Relaxed point defects in C2BN (Cm)

Each is one defect in a periodic cell, named by the atoms that it adds and removes. Nearby atoms may have rearranged, and its site needn't be the most stable one. Unless it was free, the lattice is the bulk crystal's, which may come from another functional.

One B vacancy (B23C48N24, charge +1), loosely relaxed in r2SCAN+rVV10:
95
Lattice="4.9893 0 8.4251 6.691 7.4657 0.0047 -6.691 7.4657 -0.0047" pbc="T T T"
B -0.016 4.655 0.032
B -3.356 6.224 0.031
B 3.323 6.224 0.03
B -3.374 8.712 0.027
B 3.335 8.714 0.035
B -0.017 9.952 0.014
B -0.018 12.562 0.016
C -0.263 7.397 1.339
C 3.085 3.734 1.361
N -3.655 6.2 1.442
N 3.053 6.199 1.449
C 6.431 7.572 1.368
N -3.657 8.737 1.44
N -0.296 9.922 1.411
C 3.102 11.199 1.368
N -0.296 12.525 1.415
N -0.305 4.893 1.461
N 3.058 8.736 1.452
N -0.337 2.441 1.578
C -0.41 8.656 2.035
C 2.92 2.51 2.09
C 2.944 4.958 2.091
C -0.417 6.175 2.073
C 6.278 6.297 2.065
C 2.944 9.974 2.098
B -0.443 11.221 2.102
C 2.931 12.424 2.091
B -3.816 7.469 2.159
B 2.899 7.467 2.17
C 6.257 8.76 2.195
B -0.474 3.684 2.265
C 6.004 6.277 3.448
C -0.682 8.666 3.399
C 2.653 2.523 3.469
C 2.681 4.949 3.475
C -0.694 6.237 3.466
C 2.664 9.986 3.474
N -0.725 11.22 3.483
C 2.643 12.415 3.468
N -4.112 7.469 3.551
N 2.612 7.467 3.563
C 5.989 8.683 3.586
N -0.753 3.745 3.659
C -0.824 7.478 4.127
B -0.848 9.959 4.118
B 2.46 1.249 4.24
C 2.532 3.734 4.161
B 5.823 4.969 4.209
B 2.492 6.222 4.247
C 5.857 7.465 4.214
B 2.482 8.711 4.244
C 2.518 11.198 4.16
B 2.455 13.692 4.238
B -0.881 5 4.299
B 5.81 9.964 4.338
N -1.114 9.952 5.502
C 2.246 3.736 5.577
N 5.55 4.958 5.631
C 5.568 7.425 5.618
C -1.112 7.525 5.557
C 2.23 11.201 5.572
N 2.208 6.198 5.661
N 8.867 6.201 5.658
N 2.196 8.736 5.658
N 8.877 8.739 5.661
N 5.525 9.929 5.734
N 5.527 12.524 5.714
C -1.251 8.804 6.231
C 2.083 2.511 6.307
B 5.414 3.658 6.311
C 2.099 4.956 6.304
C 5.421 6.169 6.315
C -1.275 6.334 6.321
C 5.413 8.658 6.341
C 2.078 9.974 6.305
C 2.072 12.426 6.299
B 2.045 7.466 6.38
B 8.719 7.469 6.38
B 5.381 11.238 6.423
C 5.167 1.603 7.604
N 5.145 3.301 7.672
C 1.832 4.946 7.687
C 8.492 4.949 7.683
C 5.146 6.074 7.686
C 5.137 8.608 7.705
C 1.804 9.986 7.68
C 8.502 9.987 7.688
C 5.143 13.933 7.693
N 1.749 7.468 7.772
N 8.441 7.468 7.775
N 5.102 11.261 7.803
C 5.007 0.31 8.387
C 1.689 3.73 8.373
C 5.008 7.344 8.364
C 1.666 11.199 8.367

One B vacancy (B23C48N24, charge -1), loosely relaxed in r2SCAN+rVV10:
95
Lattice="4.9893 0 8.4251 6.691 7.4657 0.0047 -6.691 7.4657 -0.0047" pbc="T T T"
B -0.001 4.673 0.034
B -3.384 6.222 0.019
B 3.336 6.223 0.031
B -3.387 8.713 0.02
B 3.343 8.714 0.033
B -0.012 9.954 0.018
B -0.015 12.562 0.023
C -0.256 7.399 1.345
C 3.076 3.734 1.361
N -3.672 6.2 1.433
N 3.057 6.2 1.446
C 6.433 7.567 1.397
N -3.671 8.736 1.434
N 3.058 8.736 1.447
N -0.292 9.923 1.417
C 3.079 11.2 1.362
N -0.29 12.529 1.425
N -0.296 4.903 1.455
N -0.325 2.453 1.566
C -0.405 8.653 2.043
C 2.903 2.511 2.085
C 2.93 4.955 2.089
C -0.411 6.174 2.08
C 6.29 6.31 2.084
C 2.938 9.977 2.092
B -0.437 11.225 2.107
C 2.914 12.421 2.086
B -0.463 3.662 2.246
B -3.835 7.468 2.15
B 2.911 7.467 2.166
C 6.266 8.761 2.191
C -0.679 8.665 3.407
C 2.631 2.522 3.462
C 2.652 4.946 3.466
C -0.691 6.237 3.471
C 6.019 6.27 3.475
N -4.115 7.468 3.547
C 2.664 9.988 3.469
N -0.721 11.216 3.488
C 2.64 12.413 3.464
N 2.621 7.468 3.56
C 6.002 8.684 3.579
N -0.752 3.738 3.655
C -0.821 7.474 4.136
B -0.844 9.958 4.128
B 2.444 1.246 4.233
C 2.507 3.733 4.153
B 5.842 4.979 4.211
B 2.48 6.221 4.239
C 5.876 7.456 4.213
B 2.491 8.712 4.241
C 2.518 11.2 4.156
B 2.452 13.689 4.233
B -0.878 4.992 4.294
B 5.819 9.957 4.331
N -1.111 9.948 5.511
C 2.222 3.734 5.571
N 5.561 4.967 5.637
C 5.585 7.428 5.622
C -1.106 7.524 5.565
C 2.233 11.201 5.573
N 2.19 6.2 5.652
N 8.878 6.201 5.657
N 2.2 8.736 5.654
N 8.873 8.736 5.657
N 5.531 9.931 5.737
N 5.53 12.524 5.714
C -1.246 8.794 6.247
C 2.068 2.512 6.301
B 5.421 3.666 6.31
C 2.07 4.955 6.298
C 5.437 6.176 6.322
C -1.271 6.337 6.329
C 5.426 8.659 6.345
C 2.08 9.978 6.302
C 2.079 12.422 6.3
B 2.037 7.467 6.372
B 8.73 7.468 6.378
B 5.384 11.234 6.418
C 5.17 1.571 7.624
N 5.152 3.338 7.667
C 1.793 4.947 7.675
C 8.501 4.948 7.683
C 5.159 6.084 7.697
C 5.148 8.616 7.71
C 1.801 9.988 7.677
C 8.491 9.988 7.682
C 5.144 13.924 7.705
N 1.739 7.469 7.763
N 8.456 7.469 7.775
N 5.102 11.257 7.802
C 5.011 0.288 8.403
C 1.664 3.733 8.366
C 5.02 7.349 8.371
C 1.667 11.2 8.367

One B vacancy (B23C48N24, charge -3), loosely relaxed in r2SCAN+rVV10:
95
Lattice="4.9893 0 8.4251 6.691 7.4657 0.0047 -6.691 7.4657 -0.0047" pbc="T T T"
B 3.385 6.283 0.038
B 3.387 8.78 0.041
B -0.084 9.899 0.023
B -0.092 12.414 0.023
C 2.955 3.797 1.334
N -0.325 4.914 1.442
N -3.74 6.264 1.417
N 3.065 6.26 1.445
C -0.302 7.391 1.36
C 6.667 7.419 1.413
N -3.918 8.809 1.394
N -0.337 9.871 1.442
C 3.08 11.266 1.361
N -0.069 2.381 1.543
N 3.08 8.797 1.451
N -0.285 12.417 1.451
C 2.769 2.561 2.053
C 2.896 5.006 2.08
C -0.454 6.147 2.078
C 6.362 6.214 2.105
B -3.929 7.553 2.118
C -0.449 8.612 2.088
C 6.443 8.679 2.145
C 2.944 10.044 2.096
C 2.902 12.493 2.079
B -0.39 3.609 2.165
B 2.922 7.526 2.168
B -0.452 11.144 2.168
C 2.607 2.582 3.457
C 2.652 5.007 3.468
C -0.744 6.182 3.464
C 6.047 6.202 3.485
N -4.091 7.535 3.545
C -0.686 8.615 3.474
C 6.029 8.62 3.513
C 2.658 10.05 3.47
C 2.659 12.479 3.467
N -0.773 3.67 3.569
N 2.619 7.53 3.56
N -0.691 11.142 3.569
B 2.467 1.311 4.236
C 2.515 3.791 4.154
B -0.923 4.909 4.239
B 2.496 6.28 4.243
C -0.859 7.4 4.156
C 5.898 7.408 4.186
B 2.46 8.774 4.244
C 2.536 11.265 4.161
B 2.497 13.759 4.238
B 5.897 4.933 4.257
B -0.781 9.888 4.268
B 5.806 9.895 4.256
C 2.245 3.796 5.575
C -1.1 7.405 5.588
C 5.604 7.411 5.598
N 2.118 8.797 5.639
C 2.248 11.268 5.58
N 2.24 1.334 5.664
N 5.658 4.956 5.67
N 2.21 6.261 5.657
N 8.947 6.27 5.665
N -0.93 9.859 5.69
N 5.492 9.877 5.671
N 5.485 12.403 5.661
C 2.104 2.578 6.307
C 2.087 5.017 6.302
C -1.284 6.183 6.306
C 5.485 6.18 6.324
C 5.404 8.628 6.317
C 1.99 10.047 6.296
C 2.117 12.486 6.307
B 5.438 3.673 6.432
B 1.953 7.528 6.373
B 8.807 7.532 6.389
C -0.975 8.611 6.355
B 5.319 11.141 6.375
C 1.54 10.059 7.619
N 4.928 3.66 7.689
C 1.803 5.016 7.676
C 8.526 5.008 7.686
C 5.183 6.178 7.7
N 1.542 7.533 7.718
C 5.112 8.619 7.689
C 8.512 10.054 7.685
C 5.114 13.696 7.682
N 8.535 7.533 7.789
C -0.725 8.528 7.764
N 5.012 11.156 7.769
C 8.239 3.792 8.337
B 0.866 8.809 8.288
C 1.672 3.801 8.365
B 4.926 4.84 8.403
B 1.537 6.306 8.417
C -1.371 7.429 8.41
C 5.002 7.393 8.373

One B vacancy (B23C48N24, charge -2, atomic moments summing to 0.7 μB), loosely relaxed in r2SCAN+rVV10:
95
Lattice="4.9893 0 8.4251 6.691 7.4657 0.0047 -6.691 7.4657 -0.0047" pbc="T T T"
B -0.018 4.828 0.043
B 3.397 6.285 0.028
C -6.396 7.447 0.003
B 3.398 8.783 0.031
B -0.085 9.892 0.031
B -0.073 12.412 0.037
C 2.961 3.797 1.324
N -3.743 6.269 1.405
N 3.073 6.264 1.434
C -0.315 7.384 1.367
C 6.618 7.429 1.417
N -3.931 8.811 1.376
N 3.085 8.802 1.439
N -0.346 9.867 1.446
C 3.088 11.27 1.353
N -0.311 4.912 1.47
N -0.289 12.418 1.459
N -0.119 2.398 1.553
C 2.766 2.563 2.042
C 2.905 5.011 2.068
C -0.458 6.15 2.095
C 6.34 6.206 2.115
B -3.936 7.556 2.106
C -0.462 8.611 2.087
C 6.394 8.683 2.145
C 2.948 10.047 2.086
C 2.905 12.497 2.068
B -0.415 3.616 2.195
B 2.926 7.531 2.157
B -0.458 11.14 2.173
C 2.606 2.587 3.445
C 2.662 5.011 3.455
C -0.744 6.183 3.477
C 6.039 6.197 3.494
N -4.095 7.538 3.533
N 2.619 7.532 3.548
C -0.701 8.608 3.47
C 5.996 8.615 3.518
C 2.658 10.056 3.46
C 2.662 12.482 3.456
N -0.791 3.671 3.591
N -0.699 11.136 3.573
C 2.523 3.798 4.143
B 2.467 1.314 4.222
B 2.501 6.284 4.233
C -0.858 7.399 4.162
C 5.882 7.404 4.196
B 2.459 8.777 4.229
C 2.537 11.27 4.151
B 2.5 13.762 4.227
B -0.921 4.91 4.256
B 5.881 4.921 4.262
B -0.797 9.881 4.255
B 5.784 9.89 4.269
C 2.261 3.799 5.567
N 2.215 6.266 5.647
C -1.08 7.404 5.594
C 5.585 7.396 5.61
N 2.112 8.801 5.624
C 2.25 11.268 5.57
N 2.25 1.338 5.652
N 5.631 4.935 5.681
N 8.955 6.273 5.656
N -0.945 9.849 5.681
N 5.485 9.871 5.684
N 5.501 12.411 5.681
C 2.121 2.58 6.3
C 2.102 5.022 6.292
C -1.255 6.188 6.327
C 5.458 6.161 6.336
C -0.987 8.615 6.348
C 5.391 8.62 6.325
C 1.988 10.047 6.284
C 2.125 12.489 6.296
B 5.501 3.642 6.426
B 1.949 7.532 6.359
B 8.815 7.536 6.379
B 5.327 11.141 6.392
C 1.544 10.061 7.61
N 5.094 3.643 7.739
C 1.821 5.021 7.667
C 8.538 5.009 7.676
C 5.153 6.155 7.71
N 1.528 7.534 7.703
C 5.099 8.605 7.696
C 8.533 10.06 7.68
C 5.144 13.703 7.705
N 8.545 7.535 7.78
C -0.78 8.563 7.762
N 5.027 11.152 7.784
C 8.249 3.794 8.329
B 0.887 8.804 8.275
C 1.69 3.807 8.359
B 1.538 6.308 8.408
C 4.978 7.379 8.381

One C vacancy (B24C47N24, charge +2), loosely relaxed in r2SCAN+rVV10:
95
Lattice="4.9893 0 8.4251 6.691 7.4657 0.0047 -6.691 7.4657 -0.0047" pbc="T T T"
B -0.05 4.978 0.021
B -3.337 6.216 0.034
B 3.332 6.215 0.035
B -3.344 8.704 0.034
B 3.345 8.704 0.038
B -0.035 9.966 0.038
B -0.025 12.452 0.015
N -0.348 2.446 1.446
C 3.089 3.727 1.368
N -0.333 4.995 1.436
C -0.278 7.466 1.363
C 6.405 7.482 1.373
N -3.635 8.729 1.447
C 3.136 11.193 1.376
N -0.317 12.499 1.45
N -3.614 6.191 1.453
N 3.053 6.192 1.451
N 3.087 8.729 1.458
N -0.308 9.944 1.45
C 6.253 8.707 1.993
C 2.931 2.503 2.095
B -0.501 3.745 2.146
C 2.931 4.95 2.095
C -0.438 6.24 2.087
C 6.249 6.247 2.077
C -0.422 8.693 2.091
C 2.987 9.969 2.106
C 2.976 12.419 2.104
B -3.775 7.461 2.169
B 2.909 7.458 2.174
B -0.464 11.205 2.17
C 2.644 2.514 3.471
N -0.783 3.657 3.538
C 2.651 4.941 3.472
C -0.704 6.235 3.46
C 5.971 6.335 3.464
C -0.69 8.679 3.465
C 2.739 9.978 3.489
C 2.7 12.407 3.483
N -4.075 7.461 3.561
N 2.623 7.46 3.567
N -0.74 11.231 3.558
B 2.477 1.239 4.245
C 2.513 3.727 4.16
B -0.893 4.952 4.235
B 5.804 5.008 4.248
B 2.476 6.215 4.245
C -0.83 7.457 4.152
C 5.814 7.465 4.202
B -0.87 9.966 4.235
C 2.58 11.195 4.176
B 2.518 8.702 4.255
B 5.731 9.94 4.259
B 2.503 13.682 4.251
C 2.234 3.728 5.577
C -1.112 7.462 5.566
C 5.541 7.497 5.58
N 5.504 9.901 5.646
C 2.276 11.194 5.585
N 5.529 12.457 5.65
N 5.536 2.471 5.652
N 5.52 5.026 5.653
N 2.205 6.193 5.662
N 8.898 6.193 5.667
N 2.226 8.728 5.666
N 8.88 8.73 5.663
C 2.081 2.504 6.306
C 2.09 4.951 6.306
C -1.269 6.243 6.295
C 5.392 6.241 6.304
C -1.265 8.691 6.281
C 5.387 8.691 6.334
C 2.114 9.968 6.313
C 2.102 12.417 6.31
B 5.371 3.736 6.367
B 2.059 7.459 6.383
B 8.74 7.46 6.386
B 5.37 11.205 6.372
C 5.145 1.217 7.667
C 1.83 4.941 7.688
C 8.508 4.941 7.69
C 5.122 6.261 7.68
C 5.125 8.689 7.692
C 1.829 9.98 7.687
C 8.51 9.98 7.691
C 5.148 13.727 7.681
N 5.077 3.736 7.761
N 1.777 7.46 7.779
N 8.451 7.462 7.78
N 5.095 11.204 7.77
C -1.678 7.481 8.348
B 4.948 2.491 8.411
C 1.698 3.727 8.376
C 4.989 7.464 8.377
C 1.686 11.193 8.374

One C vacancy (B24C47N24, charge -2), loosely relaxed in r2SCAN+rVV10:
95
Lattice="4.9893 0 8.4251 6.691 7.4657 0.0047 -6.691 7.4657 -0.0047" pbc="T T T"
B -0.003 4.999 0.028
B -3.368 6.221 0.015
B 3.306 6.223 0.019
C 0.04 7.474 0.027
B -3.364 8.712 0.017
B 3.302 8.712 0.018
B -0.016 9.976 0.123
B -0.017 12.47 0.097
N -0.251 2.524 1.324
C 3.073 3.735 1.355
N -0.28 5.005 1.446
N -3.661 6.199 1.428
N 3.042 6.202 1.437
C -0.25 7.459 1.429
C 6.448 7.554 1.391
N -3.663 8.736 1.428
N 3.038 8.736 1.436
C 3.075 11.199 1.355
N -0.302 9.956 1.532
N -0.296 12.535 1.514
C 2.906 2.513 2.081
B -0.416 3.715 2.129
C 2.925 4.957 2.083
C -0.401 6.215 2.132
B -3.831 7.466 2.145
C -0.411 8.688 2.15
C 6.311 8.82 2.068
C 2.926 9.977 2.084
C 2.916 12.419 2.08
C 6.286 6.353 2.156
B 2.899 7.469 2.158
B -0.447 11.254 2.217
C 2.616 2.522 3.454
N -0.684 3.448 3.493
C 2.653 4.948 3.46
C -0.679 6.137 3.506
C 6.005 6.445 3.531
N -4.123 7.466 3.537
C -0.692 8.65 3.514
B 6.009 9.13 3.536
C 2.661 9.988 3.462
C 2.638 12.412 3.457
N 2.613 7.468 3.553
N -0.736 11.267 3.604
C 2.499 3.734 4.145
C 2.517 11.199 4.148
B 2.406 1.246 4.218
B -0.845 4.737 4.241
B 2.482 6.223 4.233
C -0.82 7.39 4.177
B 2.502 8.712 4.237
B 2.437 13.688 4.223
B 5.829 5.1 4.26
C 5.862 7.717 4.257
B -0.866 9.975 4.251
C 2.211 3.734 5.561
N 2.199 6.199 5.648
N 8.851 6.199 5.645
C -1.107 7.426 5.578
N 8.847 8.735 5.645
C 2.228 11.2 5.565
N 5.542 2.475 5.655
N 5.545 5.063 5.666
C 5.579 7.537 5.654
N 2.21 8.736 5.651
N 5.546 12.395 5.683
N 5.516 9.908 5.78
C 2.042 2.511 6.287
B 5.395 3.774 6.347
C 2.07 4.953 6.291
C -1.26 6.196 6.31
C 5.433 6.305 6.341
C -1.26 8.672 6.282
C 2.087 9.978 6.296
C 2.06 12.421 6.289
B 2.058 7.467 6.368
B 8.689 7.469 6.362
C 5.414 8.752 6.423
B 5.383 11.134 6.449
C 5.163 1.22 7.653
N 5.11 3.775 7.726
C 1.796 4.946 7.669
C 8.478 4.947 7.672
C 5.166 6.282 7.727
C 1.805 9.988 7.672
C 8.471 9.987 7.671
C 5.155 13.721 7.707
N 1.762 7.467 7.761
N 8.422 7.468 7.762
C 5.153 8.699 7.806
N 5.095 11.217 7.867
B 4.997 2.519 8.375
C 1.655 3.732 8.357
C -1.665 7.491 8.377
C 1.66 11.2 8.358

One C vacancy (B24C47N24, charge -4), loosely relaxed in r2SCAN+rVV10:
95
Lattice="4.9893 0 8.4251 6.691 7.4657 0.0047 -6.691 7.4657 -0.0047" pbc="T T T"
B 3.393 6.219 0.005
B 3.406 8.704 0.014
B -0.041 9.906 0.026
B -0.115 2.545 0.086
B -0.111 12.38 0.097
C 6.69 7.401 0.254
C 3.112 3.73 1.336
C 3.061 11.188 1.329
N -0.524 2.592 1.405
N -0.355 5.046 1.425
N -3.687 6.183 1.393
N 3.116 6.197 1.418
C -0.263 7.435 1.365
N -3.703 8.721 1.392
N 3.101 8.72 1.422
N -0.345 9.812 1.428
N -0.446 12.255 1.468
C 6.393 7.164 1.767
C 2.874 12.405 2.046
C 2.914 2.508 2.061
B -0.564 3.758 2.119
C 2.984 4.949 2.063
C -0.452 6.242 2.111
B -3.9 7.453 2.121
B 2.981 7.456 2.14
C -0.426 8.616 2.113
C 2.948 9.962 2.062
B -0.534 11.017 2.141
C 6.149 5.828 2.406
C 6.373 8.002 2.905
C 2.617 2.515 3.418
C 2.72 4.938 3.441
C 2.666 9.975 3.435
C 2.576 12.401 3.421
C -0.763 6.259 3.501
N -4.238 7.452 3.481
N 2.682 7.457 3.538
C -0.691 8.655 3.51
N -0.749 11.148 3.53
N -0.804 3.779 3.574
C 7.044 8.918 3.849
B 5.911 5.106 3.87
B 1.962 1.278 4.103
C 2.544 3.72 4.115
C 2.482 11.187 4.115
B 2.542 6.209 4.214
C -0.858 7.455 4.236
C 6.178 7.727 4.239
B 2.511 8.702 4.212
B 2.347 13.691 4.167
B -0.969 4.996 4.282
B -0.875 9.934 4.272
B 6.175 10.067 4.323
C 2.227 3.72 5.536
N 5.566 5.092 5.469
C 5.676 7.528 5.547
C 2.2 11.193 5.534
N 2.207 6.188 5.619
N 8.836 6.193 5.618
N 2.2 8.723 5.62
N 8.869 8.73 5.638
N 5.536 2.452 5.71
C -1.134 7.464 5.674
N 5.635 9.974 5.689
N 5.48 12.488 5.728
C 5.44 6.276 6.215
C 2.089 2.486 6.273
B 5.391 3.798 6.286
C 2.072 4.933 6.262
B 2.036 7.453 6.338
B 8.755 7.477 6.34
C 5.531 8.72 6.329
C 2.062 9.972 6.268
C 2.052 12.424 6.26
C -1.315 6.256 6.432
C -1.282 8.67 6.446
B 5.361 11.205 6.409
C 1.779 4.935 7.64
C 5.143 6.261 7.615
C 1.783 9.978 7.643
N 5.074 3.782 7.694
C 8.507 4.94 7.652
N 1.723 7.457 7.726
C 5.201 8.667 7.685
C 8.527 9.98 7.663
N 8.534 7.462 7.755
N 5.027 11.161 7.787
C 5.106 13.702 7.839
C 5.136 1.184 7.866
C 1.665 3.722 8.337
C 1.672 11.192 8.335
B 4.933 5.001 8.413
B 1.589 6.207 8.41
C 5.027 7.447 8.363
B 1.575 8.701 8.415

One C vacancy (B24C47N24, charge +1, atomic moments summing to 0.7 μB), loosely relaxed in r2SCAN+rVV10:
95
Lattice="4.9893 0 8.4251 6.691 7.4657 0.0047 -6.691 7.4657 -0.0047" pbc="T T T"
B -0.04 4.973 0.034
B -3.341 6.21 0.033
B 3.326 6.21 0.034
B -3.346 8.699 0.033
B 3.34 8.698 0.037
B -0.02 12.472 0.038
B -0.038 9.981 0.079
C 6.469 7.497 1.293
N -0.266 2.478 1.353
C 3.088 3.722 1.368
N 3.042 6.186 1.449
C -0.283 7.455 1.393
N -3.631 8.724 1.446
C 3.12 11.186 1.374
N -0.321 4.968 1.456
N -3.617 6.185 1.451
N 3.07 8.722 1.454
N -0.316 9.967 1.484
N -0.313 12.549 1.479
C 6.373 8.735 1.882
C 2.936 2.499 2.096
C 2.925 4.944 2.094
C -0.436 6.212 2.104
C 6.268 6.336 2.099
C -0.43 8.697 2.105
C 2.964 9.964 2.103
C 2.964 12.411 2.102
B -0.466 3.691 2.167
B -3.775 7.455 2.168
B 2.893 7.453 2.17
B -0.469 11.253 2.192
C 2.651 2.509 3.471
C 2.644 4.935 3.471
C -0.709 6.18 3.472
C 5.959 6.488 3.498
C -0.701 8.676 3.47
C 2.698 9.974 3.482
C 2.685 12.402 3.48
N -0.766 3.516 3.558
N -4.071 7.456 3.56
N 2.592 7.455 3.561
N -0.75 11.292 3.575
C -0.835 7.427 4.137
B 2.48 1.234 4.244
C 2.513 3.722 4.16
B -0.889 4.845 4.229
B 5.797 5.115 4.238
B 2.463 6.21 4.242
B 2.49 8.697 4.248
B -0.873 9.996 4.216
C 2.554 11.188 4.17
B 2.493 13.677 4.248
C 5.793 7.716 4.254
B 5.761 9.687 4.293
C -1.115 7.449 5.538
N 5.537 2.484 5.624
C 2.233 3.723 5.577
N 5.521 5.063 5.649
C 5.536 7.512 5.634
C 2.257 11.189 5.581
N 5.528 12.422 5.645
N 2.195 6.188 5.66
N 8.89 6.188 5.665
N 2.208 8.724 5.662
N 8.883 8.725 5.663
N 5.506 9.886 5.698
C -1.26 8.691 6.241
C 2.082 2.499 6.306
B 5.378 3.76 6.334
C 2.085 4.945 6.306
C -1.267 6.222 6.264
C 5.398 6.265 6.332
C 2.099 9.964 6.31
C 2.091 12.411 6.307
B 2.051 7.454 6.381
B 8.735 7.455 6.384
C 5.38 8.695 6.406
B 5.37 11.182 6.392
C 5.166 1.221 7.616
C 5.159 13.713 7.645
N 5.089 3.76 7.722
C 1.823 4.935 7.686
C 8.501 4.936 7.688
C 5.128 6.261 7.712
C 1.821 9.976 7.686
C 8.509 9.975 7.69
N 1.773 7.455 7.777
N 8.449 7.456 7.778
C 5.12 8.696 7.756
N 5.093 11.214 7.8
B 4.985 2.507 8.348
C -1.652 7.475 8.289
C 1.692 3.721 8.375
C 4.989 7.46 8.416
C 1.68 11.188 8.373

One C vacancy (B24C47N24, charge -3, atomic moments summing to 0.5 μB), loosely relaxed in r2SCAN+rVV10:
95
Lattice="4.9893 0 8.4251 6.691 7.4657 0.0047 -6.691 7.4657 -0.0047" pbc="T T T"
B 3.374 6.229 0.005
B 3.394 8.715 0.015
B -0.036 9.899 0.027
B -0.133 2.536 0.087
B -0.114 12.373 0.078
C 6.671 7.399 0.228
C 3.107 3.739 1.335
C 3.072 11.197 1.331
N -0.532 2.576 1.41
N -0.368 5.038 1.42
N -3.661 6.193 1.402
N 3.093 6.207 1.416
C -0.273 7.427 1.36
N -3.688 8.731 1.397
N 3.084 8.735 1.424
N -0.351 9.81 1.43
N -0.458 12.253 1.458
C 6.373 7.154 1.747
C 2.923 2.517 2.063
B -0.562 3.748 2.122
C 2.973 4.958 2.063
C -0.464 6.234 2.106
B -3.863 7.462 2.13
B 2.958 7.468 2.14
C -0.437 8.608 2.113
C 2.946 9.976 2.064
B -0.542 11.013 2.141
C 2.904 12.417 2.055
C 6.109 5.837 2.351
C 6.394 7.977 2.909
C 2.627 2.524 3.423
C 2.717 4.948 3.442
C 2.666 9.987 3.44
C 2.627 12.413 3.432
C -0.768 6.252 3.497
N -4.195 7.46 3.493
N 2.668 7.467 3.538
C -0.707 8.645 3.505
N -0.765 11.137 3.531
N -0.778 3.768 3.579
C 7.062 8.895 3.843
B 5.862 5.071 3.907
B 1.987 1.278 4.109
C 2.548 3.728 4.118
C 2.507 11.2 4.123
B 2.53 6.218 4.215
C -0.869 7.448 4.229
C 6.199 7.702 4.244
B 2.507 8.711 4.214
B 2.413 13.703 4.184
B -0.956 4.986 4.279
B -0.899 9.92 4.279
B 6.198 10.054 4.323
C 2.231 3.729 5.538
N 5.538 5.085 5.459
C 2.218 11.203 5.54
N 2.201 6.197 5.62
N 8.863 6.203 5.626
C 5.686 7.517 5.55
N 2.2 8.734 5.624
N 8.88 8.741 5.643
N 5.509 2.444 5.708
C -1.147 7.451 5.669
N 5.662 9.963 5.69
N 5.493 12.478 5.726
C 5.424 6.275 6.214
C 2.093 2.495 6.275
B 5.366 3.786 6.287
C 2.073 4.943 6.264
B 2.034 7.462 6.34
B 8.759 7.488 6.347
C 5.545 8.712 6.33
C 2.069 9.981 6.271
C 2.067 12.433 6.264
C -1.318 6.242 6.42
C -1.303 8.656 6.438
B 5.381 11.194 6.407
C 1.784 4.944 7.642
C 5.124 6.254 7.611
C 1.787 9.987 7.646
N 5.06 3.77 7.694
C 8.505 4.95 7.653
N 1.725 7.465 7.729
C 5.207 8.662 7.684
C 8.527 9.989 7.665
N 8.518 7.472 7.757
N 5.038 11.153 7.787
C 5.094 13.695 7.828
C 5.113 1.177 7.854
C 1.669 3.732 8.338
C 1.669 11.203 8.336
B 4.915 4.991 8.408
B 1.6 6.216 8.413
C 5.02 7.44 8.358
B 1.584 8.709 8.418

One N vacancy (B24C48N23, charge +1), loosely relaxed in r2SCAN+rVV10:
95
Lattice="4.9893 0 8.4251 6.691 7.4657 0.0047 -6.691 7.4657 -0.0047" pbc="T T T"
B -0.009 2.488 0.036
B -0.014 4.977 0.035
B -3.382 6.237 0.028
B 3.315 6.219 0.037
B -3.378 8.698 0.031
B 3.32 8.713 0.035
B -0.008 9.955 0.036
B 0.004 12.442 0.038
C 3.075 3.725 1.361
N -0.303 5.001 1.448
C -0.262 7.466 1.367
C 6.469 7.466 1.379
C 3.076 11.208 1.354
N -0.282 2.465 1.453
N -3.673 6.218 1.468
N 3.037 6.192 1.453
N -3.669 8.71 1.469
N 3.042 8.744 1.452
N -0.293 9.932 1.45
N -0.27 12.467 1.456
C 2.915 2.509 2.086
C 2.92 4.946 2.098
C -0.425 6.243 2.093
C 6.316 6.241 2.109
C -0.419 8.689 2.093
C 6.31 8.689 2.106
C 2.924 9.985 2.095
C 2.915 12.422 2.083
B -0.447 3.733 2.17
B -3.831 7.463 2.184
B 2.888 7.465 2.17
B -0.437 11.198 2.172
C 2.641 2.461 3.46
C 2.645 4.919 3.472
C -0.713 6.253 3.467
C 6.045 6.252 3.488
C -0.706 8.68 3.468
C 6.042 8.679 3.486
C 2.65 10.015 3.471
C 2.643 12.47 3.455
N -0.736 3.733 3.564
N 2.607 7.467 3.564
N -0.733 11.199 3.564
B 2.46 1.156 4.212
C 2.508 3.692 4.16
B -0.878 4.976 4.243
B 2.47 6.212 4.241
C -0.849 7.466 4.157
C 5.904 7.465 4.175
B 2.474 8.721 4.24
B -0.875 9.955 4.243
C 2.511 11.239 4.157
B 2.462 13.778 4.209
B 5.842 4.976 4.255
B 5.842 9.955 4.254
C 2.225 3.719 5.569
N 8.881 6.23 5.626
C -1.121 7.466 5.576
C 5.61 7.465 5.589
N 8.881 8.7 5.625
C 2.228 11.213 5.567
N 5.536 2.465 5.663
N 5.551 5.001 5.667
N 2.187 6.194 5.655
N 2.192 8.741 5.655
N 5.555 9.931 5.667
N 5.541 12.467 5.664
C 2.075 2.499 6.283
C 2.07 4.955 6.301
C -1.262 6.242 6.306
C 5.444 6.242 6.315
C -1.267 8.689 6.305
C 5.446 8.689 6.314
C 2.074 9.979 6.301
C 2.075 12.431 6.282
B 5.39 3.732 6.385
B 2.037 7.467 6.367
B 8.717 7.465 6.393
B 5.396 11.198 6.385
C 5.162 1.213 7.69
C 1.793 4.947 7.68
C 8.489 4.954 7.672
C 5.164 6.253 7.691
C 5.163 8.679 7.69
C 1.797 9.984 7.681
C 8.493 9.975 7.67
C 5.172 13.719 7.692
N 5.104 3.733 7.779
N 1.746 7.467 7.767
N 8.438 7.468 7.778
N 5.111 11.2 7.78
C 1.664 3.728 8.354
C -1.652 7.465 8.376
C 5.026 7.466 8.378
C 1.663 11.201 8.355
